Relaxed point defects in N2MgLi4 (P63mc)

Each is one defect in a periodic cell, named by the atoms that it adds and removes. Nearby atoms may have rearranged, and its site needn't be the most stable one. Unless it was free, the lattice is the bulk crystal's, which may come from another functional.

Mg in place of one N atom (Li72Mg19N35, charge -2, atomic moments summing to 0.5 μB), loosely relaxed in r2SCAN:
126
Lattice="10.5345 0 0 5.2673 9.1232 0 0 0 12.1052" pbc="T T T"
Mg 10.519 8.113 0.446
Mg 10.533 2.023 0.465
Mg 5.254 5.076 0.549
Mg 3.516 2.078 0.624
Mg 8.795 5.124 0.617
Mg 12.303 5.085 0.608
Mg 7.026 8.125 0.627
Mg 14.053 8.101 0.617
Mg 7.072 2.012 0.691
Li 3.612 0.066 1.95
Li 5.315 3.107 2.003
Li 1.837 3.153 1.978
Li 8.71 3.216 2.009
Li 6.976 6.045 1.973
Li 14.02 6.097 1.966
Li 10.622 6.191 1.96
Li 12.198 8.912 1.97
Li 5.274 8.995 1.984
Li 8.745 7.173 2.674
N 3.615 2.057 2.836
N 12.386 5.159 2.799
N 8.729 5.262 2.791
N 7.032 8.035 2.846
N 13.998 7.975 2.829
Li 8.53 0.808 2.931
Li 5.286 1.052 2.873
N 6.95 2.069 2.925
Li 3.553 4.078 2.936
N 5.272 5.068 2.866
N 10.518 8.141 2.907
Li 2.008 0.87 3.034
Li 5.267 7.048 2.951
Li 7.024 4.118 3.07
Li 10.537 4.437 3.097
Li 12.288 7.069 3.099
Mg 10.526 2.071 3.187
Li 3.544 6.061 4.043
Li 6.87 0.084 4.15
Li 5.251 2.94 4.089
Li 7.201 6.252 4.053
Li 10.213 6.361 4.114
Li 8.96 8.966 4.125
Li 8.582 2.78 4.327
Li 1.898 3.111 4.297
Li 5.218 8.956 4.273
Li 5.362 5.073 5.054
Li 12.171 5.175 5.067
Li 3.504 1.934 5.248
Li 8.784 4.915 5.164
Li 13.95 8.106 5.169
Li 7.038 8.19 5.248
Li 6.945 2.004 5.384
Li 10.583 8.118 5.415
Li 10.58 1.945 5.51
N 7.03 6.056 6.035
N 14.026 6.09 6.027
N 5.262 3.003 6.077
N 10.53 6.104 6.059
N 8.809 9.071 6.096
N 12.243 9.087 6.12
N 1.837 3.004 6.226
N 8.688 3.023 6.236
N 5.307 9.043 6.231
Mg 10.553 4.022 6.624
Mg 8.782 0.967 6.718
Mg 3.535 4.079 6.662
Mg 5.262 7.036 6.692
Mg 8.771 7.04 6.705
Mg 1.791 0.985 6.792
Mg 5.239 0.989 6.798
Mg 6.984 4.067 6.762
Mg 12.293 7.057 6.756
Li 7.136 0.023 8.127
Li 5.218 2.947 8.118
Li 1.89 3.143 8.136
Li 8.688 3.114 8.138
Li 10.505 5.906 8.088
Li 13.979 6.109 8.104
Li 7.094 6.151 8.115
Li 8.667 9.082 8.137
Li 5.279 8.926 8.152
Li 10.542 2.005 8.578
Li 5.268 5.043 8.686
Li 10.546 8.072 8.667
N 1.74 0.995 9.009
N 5.267 0.955 8.986
N 8.807 0.999 9.001
N 10.535 4.007 8.972
N 3.578 4.082 8.96
N 6.958 4.077 8.975
N 5.27 6.988 8.951
N 8.812 7.093 8.958
N 12.269 7.094 8.966
Li 3.501 2.016 9.202
Li 7.03 2.03 9.168
Li 8.757 5.042 9.229
Li 12.304 5.053 9.222
Li 14.071 8.08 9.235
Li 7.004 8.075 9.269
Li 10.539 0.382 10.132
Li 11.962 2.847 10.122
Li 9.078 2.855 10.141
Li 3.811 5.913 10.124
Li 6.705 5.859 10.14
Li 10.542 6.364 10.111
Li 9.063 9.007 10.146
Li 12.026 8.981 10.139
Li 5.288 3.359 10.151
Li 3.371 3.984 11.115
Li 8.614 7.005 11.115
Li 12.44 7.003 11.149
Li 1.905 0.937 11.175
Li 8.639 0.909 11.163
Li 5.307 1.202 11.199
Li 7.151 3.953 11.208
Li 10.539 4.206 11.184
Li 5.282 7.235 11.161
N 1.798 3.086 11.975
N 8.751 3.095 12.01
N 3.521 6.085 12.02
N 7.012 6.1 12.035
N 10.549 6.108 12.027
N 5.266 9.069 11.979
N 3.523 0.022 12.061
N 5.301 3.045 12.069
N 12.282 9.121 12.067

Mg in place of one Li atom (Li71Mg19N36, charge +1), loosely relaxed in r2SCAN:
126
Lattice="10.5345 0 0 5.2673 9.1232 0 0 0 12.1052" pbc="T T T"
N 10.534 6.089 0.008
N 8.784 9.121 0.008
N 12.285 9.121 0.008
Mg 3.498 2.033 0.613
Mg 7.036 2.034 0.613
Mg 10.535 2.03 0.639
Mg 8.781 5.051 0.61
Mg 12.286 5.052 0.615
Mg 7.01 8.12 0.615
Mg 14.059 8.12 0.614
Mg 5.268 5.068 0.657
Mg 10.535 8.111 0.729
Li 3.437 0.043 2.026
Li 7.094 0.045 2.027
Li 10.536 0.06 2.025
Li 5.267 2.999 1.995
Li 8.821 3.014 2.022
Li 12.246 3.011 2.023
Li 10.53 6.003 2.027
Li 7.069 6.104 1.993
Li 14 6.103 1.994
Li 3.546 4.082 2.824
Li 6.983 4.082 2.826
Li 5.264 7.057 2.802
Li 5.264 1.039 2.935
N 3.512 2.05 2.905
N 7.019 2.051 2.904
N 5.266 5.071 2.868
N 8.759 5.062 2.902
N 12.308 5.062 2.904
Li 8.759 7.091 2.946
Li 12.303 7.092 2.938
N 7.003 8.097 2.904
N 14.062 8.097 2.906
N 10.533 2.032 2.954
N 10.533 8.113 2.953
Li 1.762 1.011 3.093
Li 8.765 1.012 3.091
Li 10.531 4.072 3.083
Li 5.265 3.126 4.074
Li 2.002 3.198 4.058
Li 8.53 3.193 4.057
Li 3.594 6.049 4.071
Li 6.933 6.05 4.072
Li 10.54 6.254 4.105
Li 5.261 8.814 4.06
Li 8.934 9.043 4.105
Li 12.136 9.039 4.105
Li 3.558 1.965 5.128
Li 6.968 1.966 5.13
Mg 10.531 2.023 5.097
Li 8.8 5.163 5.123
Li 12.267 5.161 5.13
Li 7.11 8.102 5.132
Li 13.952 8.098 5.129
Li 5.263 5.069 5.28
Li 10.533 8.112 5.391
N 10.537 0.061 5.999
N 5.267 3.05 6.039
N 8.835 3.01 5.997
N 12.234 3.006 5.998
N 3.517 6.078 6.038
N 7.016 6.076 6.037
N 10.535 6.114 6.067
N 8.805 9.108 6.068
N 12.267 9.108 6.068
Mg 1.825 0.972 6.745
Mg 8.712 0.975 6.74
Mg 5.269 1.061 6.748
Mg 3.467 4.029 6.672
Mg 7.068 4.028 6.67
Mg 10.534 4.139 6.738
Mg 5.268 7.144 6.672
Mg 8.737 7.071 6.748
Mg 12.33 7.073 6.752
Li 10.536 0.083 8.072
Li 8.854 3 8.068
Li 12.214 3 8.07
Li 5.273 3.191 8.071
Li 3.641 6.006 8.071
Li 6.895 6.004 8.071
Li 10.536 6.19 8.108
Li 8.878 9.064 8.108
Li 12.193 9.066 8.108
N 1.762 1.011 8.947
N 8.776 1.008 8.947
N 3.501 4.045 8.936
N 7.038 4.046 8.935
N 10.536 4.058 8.948
N 5.269 7.109 8.936
N 5.268 1.006 8.983
Li 3.52 2.022 8.958
Li 7.022 2.022 8.967
Li 8.781 5.068 8.965
Li 12.295 5.068 8.967
N 8.785 7.097 8.981
N 12.288 7.096 8.983
Li 7.03 8.102 8.966
Li 14.046 8.101 8.963
Li 10.538 2.023 9.167
Li 10.538 8.104 9.215
Li 5.272 5.063 9.25
Li 5.261 2.862 10.147
Li 1.859 3.089 10.138
Li 8.685 3.093 10.136
Li 7.177 6.168 10.147
Li 13.898 6.168 10.147
Li 5.266 9.011 10.139
Li 7.112 0.044 10.166
Li 3.429 0.051 10.165
Li 10.535 5.984 10.166
Li 1.706 1.039 11.214
Li 8.834 1.042 11.211
Li 10.538 3.988 11.205
Li 3.575 4.089 11.205
Li 6.963 4.086 11.202
Li 5.27 7.019 11.202
Li 5.271 0.922 11.264
Li 8.855 7.138 11.267
Li 12.22 7.133 11.271
N 10.534 0.018 12.086
N 5.266 3.044 12.086
N 8.793 3.031 12.082
N 12.277 3.033 12.084
N 3.514 6.081 12.087
N 7.02 6.082 12.086

Li in place of one Mg atom (Li153Mg37N76, charge -1), relaxed in r2SCAN:
266
Lattice="-3.5115 -6.0821 12.1052 -8.7788 -3.0411 -12.1052 1.7558 -15.2053 0" pbc="T T T"
Li -7.021 -16.218 -11.639
Li -7.024 -17.988 -10.158
Li -7.025 -12.186 -10.064
Li -8.779 -9.104 -10.072
Li -7.011 -6.083 -10.068
N -7.027 -10.113 -9.172
N -8.782 -7.066 -9.191
Li -8.78 -4.982 -9.207
N -6.996 -4.048 -9.171
Li -8.778 -11.137 -9.115
Li -7.025 -8.087 -9.095
Li -5.247 -17.239 -9.021
N -7.023 -16.216 -9.016
Li -7.024 -14.169 -9.026
Li -7.017 -18.23 -8.011
Li -8.766 -15.207 -8.008
Li -5.281 -15.206 -8.008
Li -7.026 -12.13 -7.99
Li -8.777 -9.125 -7.999
Li -5.275 -9.117 -7.997
Li -7.069 -6.022 -8.005
Li -7.023 -16.214 -6.919
Li -3.522 -16.22 -6.917
Li -8.764 -13.187 -6.91
Li -5.286 -13.188 -6.908
Li -7.026 -10.122 -6.906
Li -8.778 -7.089 -6.923
Li -5.289 -7.076 -6.933
Li -7.021 -4.033 -6.915
N -8.774 -9.125 -6.053
N -7.017 -18.249 -6.038
N -8.784 -15.202 -6.031
N -5.261 -15.196 -6.03
N -7.027 -12.166 -6.037
N -3.516 -12.161 -6.049
N -5.275 -9.122 -6.049
N -7.022 -6.076 -6.05
N -5.266 -3.033 -6.041
Mg -8.768 -17.232 -5.394
Mg -5.269 -17.222 -5.393
Mg -7.025 -14.198 -5.375
Mg -3.51 -14.185 -5.398
Mg -8.787 -11.151 -5.399
Mg -5.272 -11.149 -5.399
Mg -7.026 -8.1 -5.396
Mg -3.52 -8.11 -5.414
Mg -8.779 -5.065 -5.402
Mg -5.268 -5.058 -5.396
Li -8.788 -21.297 -4.036
Li -7.015 -18.252 -4.017
Li -8.805 -15.222 -4.01
Li -5.239 -15.207 -4.009
Li -1.758 -15.199 -4.017
Li -3.513 -12.158 -4.019
Li -7.029 -12.141 -4.014
Li -8.777 -9.127 -4.016
Li -5.284 -9.127 -4.019
Li -7.023 -6.07 -4.021
Li -3.515 -6.085 -4.022
Li -5.264 -3.015 -4.015
N -1.763 -11.144 -3.154
N -10.534 -8.11 -3.168
N -7.015 -20.27 -3.149
Li -8.77 -19.268 -3.077
Li -5.263 -19.255 -3.053
N -8.764 -17.24 -3.132
N -5.253 -17.223 -3.123
Li -7.015 -16.217 -3.066
N -10.538 -14.204 -3.126
N -7.025 -14.189 -3.113
N -3.51 -14.172 -3.133
Li -8.785 -13.183 -3.068
Li -5.273 -13.169 -3.059
Li -1.752 -13.164 -3.073
N -8.794 -11.156 -3.138
N -5.279 -11.141 -3.13
Li -10.547 -10.139 -3.072
Li -3.517 -10.133 -3.056
N -7.026 -8.094 -3.138
N -3.517 -8.107 -3.137
Li -8.783 -7.085 -3.08
Li -5.27 -7.091 -3.06
Li -1.759 -7.099 -3.065
N -5.264 -5.064 -3.133
Li -3.508 -4.053 -3.063
N -3.497 -2.028 -3.138
Li -3.481 -16.198 -3.006
Li -7.051 -10.119 -3.011
Li -8.781 -21.286 -1.953
Li -10.54 -18.379 -1.917
Li -3.509 -18.251 -1.94
Li -7.032 -18.238 -1.938
Li -8.757 -15.2 -1.938
Li -5.276 -15.196 -1.937
Li -1.646 -15.145 -1.919
Li -10.528 -12.164 -1.941
Li -7.033 -12.173 -1.939
Li -3.511 -12.171 -1.939
Li -8.882 -9.06 -1.92
Li -5.263 -9.115 -1.942
Li -1.74 -9.126 -1.945
Li -7.034 -6.089 -1.943
Li -3.51 -6.08 -1.947
Li -1.759 -3.026 -1.944
Li -7.04 -20.277 -0.866
Li -8.803 -17.246 -0.864
Li -5.263 -17.228 -0.855
Li -1.753 -17.208 -0.859
Li -10.535 -14.199 -0.859
Li -7.021 -14.187 -0.853
Li -3.489 -14.199 -0.864
Li -1.742 -11.159 -0.865
Li -8.785 -11.124 -0.862
Li -5.273 -11.147 -0.857
Li -7.043 -8.116 -0.86
Li -3.502 -8.11 -0.861
Li 0.019 -8.121 -0.861
Li -5.273 -5.074 -0.861
Li -1.763 -5.055 -0.856
Li -10.534 -20.38 -0.735
Li 0.09 -14.136 -0.738
Li -10.625 -8.057 -0.742
N -8.747 -21.267 -0.021
N -10.536 -18.248 0.026
N -7.022 -18.24 0.012
N -3.516 -18.242 0.008
N -8.781 -15.203 0.009
N -5.268 -15.205 0.01
N -1.752 -15.202 0.024
N -10.531 -12.164 0.009
N -7.022 -12.161 0.009
N -3.517 -12.163 0.011
N -0.032 -12.144 -0.021
N -8.781 -9.119 0.023
N -5.266 -9.126 0.007
N -1.759 -9.114 0.009
N -7.014 -6.081 0.009
N -3.511 -6.08 0.001
N 0.003 -6.077 0.009
N -1.76 -3.047 0.008
Mg -5.264 -7.101 0.65
Mg -1.75 -7.089 0.65
Mg -8.772 -19.274 0.669
Mg -5.276 -19.262 0.652
Mg -10.536 -16.221 0.669
Mg -7.03 -16.219 0.651
Mg -3.507 -16.215 0.669
Mg 0.02 -16.217 0.667
Mg -8.779 -13.17 0.65
Mg -5.263 -13.181 0.653
Mg -1.746 -13.161 0.669
Mg -0.009 -10.152 0.669
Mg -10.554 -10.132 0.669
Mg -7.026 -10.132 0.668
Mg -3.504 -10.14 0.652
Mg -8.788 -7.077 0.666
Mg -3.52 -4.052 0.651
Mg 0.003 -4.044 0.652
Li -8.997 -21.413 1.949
Li 0.219 -12.293 1.948
Li -3.527 -18.252 2.032
Li -7.026 -18.232 2.038
Li -8.783 -15.189 2.035
Li -5.28 -15.215 2.034
Li -1.73 -15.19 2.039
Li -7.011 -12.166 2.034
Li -3.521 -12.169 2.038
Li -8.801 -9.105 2.039
Li -5.252 -9.129 2.033
Li -1.757 -9.106 2.036
Li -7.01 -6.087 2.034
Li -3.511 -6.081 2.027
Li -1.769 -3.047 2.033
N -7.009 -22.323 2.933
Li -7.094 -20.314 2.9
N -5.289 -19.274 2.915
N -8.795 -19.236 2.937
N -7.029 -16.211 2.915
N -3.529 -16.23 2.933
N -0.028 -16.215 2.933
N -8.774 -13.173 2.915
N -5.271 -13.182 2.916
N -1.767 -13.201 2.935
Li -1.683 -11.191 2.9
N -7.004 -10.142 2.933
N -3.488 -10.146 2.916
N 0.014 -10.112 2.936
N -5.256 -7.103 2.913
N -1.752 -7.079 2.913
N -3.525 -4.057 2.91
Li -8.784 -17.219 2.993
Li -5.285 -17.242 3.012
Li -1.766 -17.235 2.987
Li -7.025 -14.189 2.996
Li -3.519 -14.2 2.988
Li -5.251 -11.158 3.01
Li -8.768 -11.148 2.991
Li -7.012 -8.113 2.987
Li -3.497 -8.111 3.008
Li -5.277 -5.076 3.003
Li -1.759 -5.052 3.003
Li -0.017 -14.2 3.088
Li -5.333 -21.266 4.098
Li -7.052 -18.314 4.102
Li -3.508 -18.242 4.103
Li -5.271 -15.207 4.106
Li -1.789 -15.223 4.11
Li -7.02 -12.161 4.108
Li -3.442 -12.154 4.104
Li -1.735 -9.195 4.101
Li -8.741 -9.135 4.112
Li -5.27 -9.125 4.107
Li -3.511 -6.077 4.097
Li -1.705 -2.989 4.094
Li -5.268 -19.255 5.182
Li -1.736 -19.246 5.166
Li -7.028 -16.241 5.168
Li -3.526 -16.226 5.193
Li 0.003 -16.203 5.18
Li -5.249 -13.17 5.173
Li -1.739 -13.186 5.192
Li -7.007 -10.142 5.203
Li -3.511 -10.139 5.188
Li -5.282 -7.083 5.162
Li -1.759 -7.116 5.162
N -3.512 -18.241 6.046
N -3.511 -6.082 6.039
N -1.753 -3.039 6.045
N -5.27 -21.282 6.051
N -5.27 -15.205 6.053
N -1.752 -15.199 6.059
N -7.022 -12.159 6.059
N -3.508 -12.166 6.06
N -5.269 -9.128 6.055
N -1.76 -9.127 6.055
Mg -3.51 -20.271 6.692
Mg -5.273 -17.232 6.706
Mg -1.752 -17.225 6.701
Mg -3.512 -14.194 6.706
Mg -5.259 -11.157 6.714
Mg -1.755 -11.153 6.707
Mg -7.019 -8.102 6.705
Mg -3.516 -8.107 6.695
Mg -1.752 -5.073 6.692
Li -3.5 -18.255 8.069
Li -5.28 -15.205 8.079
Li -1.75 -15.191 8.092
Li -3.488 -12.18 8.092
Li -5.262 -9.125 8.082
Li -1.768 -9.123 8.083
Li -3.509 -6.067 8.067
N -3.51 -20.272 8.937
N -1.755 -17.231 8.942
N -3.513 -8.116 8.949
Li -1.755 -19.259 9.042
Li -3.52 -16.226 9.014
N -3.523 -14.2 8.967
N -5.266 -11.155 8.974
Li -3.513 -10.141 9.047
Li -5.255 -7.095 9.021
Li -1.756 -13.211 9.109
Li -3.517 -6.077 10.15
Li -3.505 -18.241 10.151
Li -3.532 -12.157 10.167
Li -3.508 -8.09 11.239
N -3.512 -6.117 12.082
